Relaxed structures: MgSbTe2I

In MgSbTe2I, every I atom was replaced by Cl or Br. Each began in the structure of MgSbTe2I, and the atoms and the lattice relaxed within its symmetry.

MgSbTe2I (C2/m), relaxed in r2SCAN (VASP):
{"group": "C2/m", "cell": {"a": 14.315, "b": 4.263, "c": 10.998, "beta": 90.3}, "sites": [["I", "4i", 0.1265, 0.5, 0.5757], ["Mg", "2a", 0, 0, 0], ["Mg", "2c", 0, 0, 0.5], ["Sb", "4i", 0.2082, 0.5, 0.1819], ["Te", "4i", 0.0757, 0, 0.245], ["Te", "4i", 0.1383, 0.5, 0.9414]]}

MgSbTe2I (C2/m), relaxed in mBEEF (VASP):
{"group": "C2/m", "cell": {"a": 14.486, "b": 4.243, "c": 11.2, "beta": 91.26}, "sites": [["I", "4i", 0.1227, 0.5, 0.4292], ["Mg", "2a", 0, 0, 0], ["Mg", "2c", 0, 0, 0.5], ["Sb", "4i", 0.2036, 0.5, 0.8239], ["Te", "4i", 0.0739, 0, 0.7599], ["Te", "4i", 0.1388, 0.5, 0.057]]}

MgSbTe2I (C2/m), relaxed in LDA (SIESTA):
{"group": "C2/m", "cell": {"a": 13.808, "b": 4.243, "c": 10.575, "beta": 91.44}, "sites": [["I", "4i", 0.1336, 0.5, 0.578], ["Mg", "2a", 0, 0, 0], ["Mg", "2c", 0, 0, 0.5], ["Sb", "4i", 0.2179, 0.5, 0.1903], ["Te", "4i", 0.0779, 0, 0.2493], ["Te", "4i", 0.1386, 0.5, 0.9373]]}

MgSbTe2Cl (C2/m), relaxed in PBEsol (VASP):
{"group": "C2/m", "cell": {"a": 14.167, "b": 4.058, "c": 10.414, "beta": 97.08}, "sites": [["Cl", "4i", 0.0982, 0.5, 0.5952], ["Mg", "2a", 0, 0, 0], ["Mg", "2c", 0, 0, 0.5], ["Sb", "4i", 0.2272, 0.5, 0.1952], ["Te", "4i", 0.093, 0, 0.26], ["Te", "4i", 0.1361, 0.5, 0.9382]]}

MgSbTe2Cl (C2/m), relaxed in mBEEF (VASP):
{"group": "C2/m", "cell": {"a": 14.476, "b": 4.059, "c": 10.797, "beta": 94.19}, "sites": [["Cl", "4i", 0.0968, 0.5, 0.5825], ["Mg", "2a", 0, 0, 0], ["Mg", "2c", 0, 0, 0.5], ["Sb", "4i", 0.2156, 0.5, 0.1879], ["Te", "4i", 0.0858, 0, 0.2521], ["Te", "4i", 0.1367, 0.5, 0.9436]]}

MgSbTe2Cl (C2/m), relaxed in LDA (SIESTA):
{"group": "C2/m", "cell": {"a": 13.995, "b": 4.08, "c": 10.201, "beta": 98.23}, "sites": [["Cl", "4i", 0.1, 0.5, 0.5984], ["Mg", "2a", 0, 0, 0], ["Mg", "2c", 0, 0, 0.5], ["Sb", "4i", 0.2325, 0.5, 0.2015], ["Te", "4i", 0.0964, 0, 0.2648], ["Te", "4i", 0.1347, 0.5, 0.9364]]}

MgSbTe2Br (C2/m), relaxed in PBEsol (VASP):
{"group": "C2/m", "cell": {"a": 14.065, "b": 4.136, "c": 10.54, "beta": 94.6}, "sites": [["Br", "4i", 0.111, 0.5, 0.5905], ["Mg", "2a", 0, 0, 0], ["Mg", "2c", 0, 0, 0.5], ["Sb", "4i", 0.2226, 0.5, 0.1913], ["Te", "4i", 0.0869, 0, 0.2544], ["Te", "4i", 0.1376, 0.5, 0.9388]]}

MgSbTe2Br (C2/m), relaxed in mBEEF (VASP):
{"group": "C2/m", "cell": {"a": 14.413, "b": 4.135, "c": 10.984, "beta": 91.53}, "sites": [["Br", "4i", 0.1091, 0.5, 0.575], ["Mg", "2a", 0, 0, 0], ["Mg", "2c", 0, 0, 0.5], ["Sb", "4i", 0.2099, 0.5, 0.183], ["Te", "4i", 0.079, 0, 0.2462], ["Te", "4i", 0.138, 0.5, 0.944]]}

MgSbTe2Br (C2/m), relaxed in LDA (SIESTA):
{"group": "C2/m", "cell": {"a": 13.889, "b": 4.149, "c": 10.381, "beta": 95.36}, "sites": [["Br", "4i", 0.1139, 0.5, 0.5903], ["Mg", "2a", 0, 0, 0], ["Mg", "2c", 0, 0, 0.5], ["Sb", "4i", 0.2263, 0.5, 0.1962], ["Te", "4i", 0.0882, 0, 0.2573], ["Te", "4i", 0.1363, 0.5, 0.9373]]}

MgSbTe2Br (C2/m), held on the lattice of MgSbTe2I, relaxed in r2SCAN (VASP):
{"group": "C2/m", "cell": {"a": 14.315, "b": 4.263, "c": 10.998, "beta": 90.3}, "sites": [["Br", "4i", 0.1097, 0.5, 0.573], ["Mg", "2a", 0, 0, 0], ["Mg", "2c", 0, 0, 0.5], ["Sb", "4i", 0.2074, 0.5, 0.183], ["Te", "4i", 0.0756, 0, 0.2466], ["Te", "4i", 0.138, 0.5, 0.9424]]}

MgSbTe2Br (C2/m), held on the lattice of MgSbTe2I, relaxed in PBEsol (VASP):
{"group": "C2/m", "cell": {"a": 13.979, "b": 4.241, "c": 10.681, "beta": 91.2}, "sites": [["Br", "4i", 0.1104, 0.5, 0.5832], ["Mg", "2a", 0, 0, 0], ["Mg", "2c", 0, 0, 0.5], ["Sb", "4i", 0.2159, 0.5, 0.1874], ["Te", "4i", 0.0798, 0, 0.2495], ["Te", "4i", 0.1393, 0.5, 0.94]]}

MgSbTe2Br (C2/m), held on the lattice of MgSbTe2I, relaxed in mBEEF (VASP):
{"group": "C2/m", "cell": {"a": 14.485, "b": 4.243, "c": 11.2, "beta": 91.24}, "sites": [["Br", "4i", 0.1085, 0.5, 0.4354], ["Mg", "2a", 0, 0, 0], ["Mg", "2c", 0, 0, 0.5], ["Sb", "4i", 0.2025, 0.5, 0.8216], ["Te", "4i", 0.0731, 0, 0.7578], ["Te", "4i", 0.1385, 0.5, 0.0552]]}

MgSbTe2Br (C2/m), held on the lattice of MgSbTe2I, relaxed in LDA (SIESTA):
{"group": "C2/m", "cell": {"a": 13.808, "b": 4.243, "c": 10.577, "beta": 91.44}, "sites": [["Br", "4i", 0.1128, 0.5, 0.585], ["Mg", "2a", 0, 0, 0], ["Mg", "2c", 0, 0, 0.5], ["Sb", "4i", 0.2185, 0.5, 0.1919], ["Te", "4i", 0.0795, 0, 0.2515], ["Te", "4i", 0.1384, 0.5, 0.9395]]}
